Relaxed surfaces of PtRhO2 (R-3m)

Miller indices refer to the conventional cell with roughly a = 3.0 Å, c = 18.4 Å. A slab's termination, or an adsorbate's site, needn't be the most stable one. Unless it was free, the lattice is the bulk crystal's, which may come from another functional.

A (0001) slab (4 O, 2 Pt and 2 Rh atoms), relaxed in r2SCAN with the first 4 atoms held:
8
Lattice="3.0006 0 0 -1.5003 2.5986 0 0 0 24.5251" pbc="T T F"
O 0 0 6.004
Rh 1.5 0.866 6.957
O 0 1.732 8.032
Pt 0 1.732 10.015
O 0 1.732 12.019
Rh 0 0 13.076
O 1.5 0.866 14.126
Pt 1.5 0.866 16.143

A (0001) slab with H2O added as an adsorbate (2 H, 17 O, 8 Pt and 8 Rh atoms), relaxed in r2SCAN with the first 16 atoms held:
35
Lattice="6.0013 0 0 -3.0006 5.1972 0 0 0 24.5251" pbc="T T F"
O 0 0 6.004
O 3.001 0 6.004
O -1.5 2.599 6.004
O 1.5 2.599 6.004
Rh 1.5 0.866 6.957
Rh 4.501 0.866 6.957
Rh 0 3.465 6.957
Rh 3.001 3.465 6.957
O 0 1.732 8.032
O 3.001 1.732 8.032
O -1.5 4.331 8.032
O 1.5 4.331 8.032
Pt 0 1.732 10.015
Pt 3.001 1.732 10.015
Pt -1.5 4.331 10.015
Pt 1.5 4.331 10.015
O -0.002 1.733 12.016
O 3.003 1.733 12.016
O -1.5 4.329 12.016
O 1.502 4.332 12.021
Rh 0.003 0.001 13.075
Rh 3 0.001 13.074
Rh -1.5 2.599 13.067
Rh 1.501 2.597 13.075
O 4.499 0.844 14.106
O 0.018 3.474 14.108
O 2.982 3.475 14.107
O 1.503 0.868 14.155
Pt 1.453 0.839 16.132
Pt 4.467 1.019 16.153
Pt -0.163 3.367 16.16
Pt 3.12 3.362 16.154
O 1.305 0.752 18.224
H 0.418 1.139 18.345
H -1.811 4.988 18.344

A (0001) slab with NH3 added as an adsorbate (3 H, 1 N, 16 O, 8 Pt and 8 Rh atoms), relaxed in r2SCAN with the first 16 atoms held:
36
Lattice="6.0013 0 0 -3.0006 5.1972 0 0 0 24.5251" pbc="T T F"
O 0 0 6.004
O 3.001 0 6.004
O -1.5 2.599 6.004
O 1.5 2.599 6.004
Rh 1.5 0.866 6.957
Rh 4.501 0.866 6.957
Rh 0 3.465 6.957
Rh 3.001 3.465 6.957
O 0 1.732 8.032
O 3.001 1.732 8.032
O -1.5 4.331 8.032
O 1.5 4.331 8.032
Pt 0 1.732 10.015
Pt 3.001 1.732 10.015
Pt -1.5 4.331 10.015
Pt 1.5 4.331 10.015
O -0.003 1.734 12.015
O 3.002 1.734 12.015
O -1.501 4.329 12.015
O 1.5 4.331 12.021
Rh 0.001 0.002 13.074
Rh 2.997 0.002 13.073
Rh 1.499 2.596 13.074
Rh 4.5 2.599 13.067
O 4.499 0.842 14.106
O 1.5 0.866 14.149
O 0.02 3.478 14.106
O 2.978 3.477 14.106
Pt 1.499 0.867 16.159
Pt 4.499 1.043 16.162
Pt -0.155 3.378 16.162
Pt 3.152 3.376 16.164
N 1.497 0.868 18.194
H 2.332 1.345 18.523
H 0.664 1.354 18.519
H -1.51 5.102 18.522
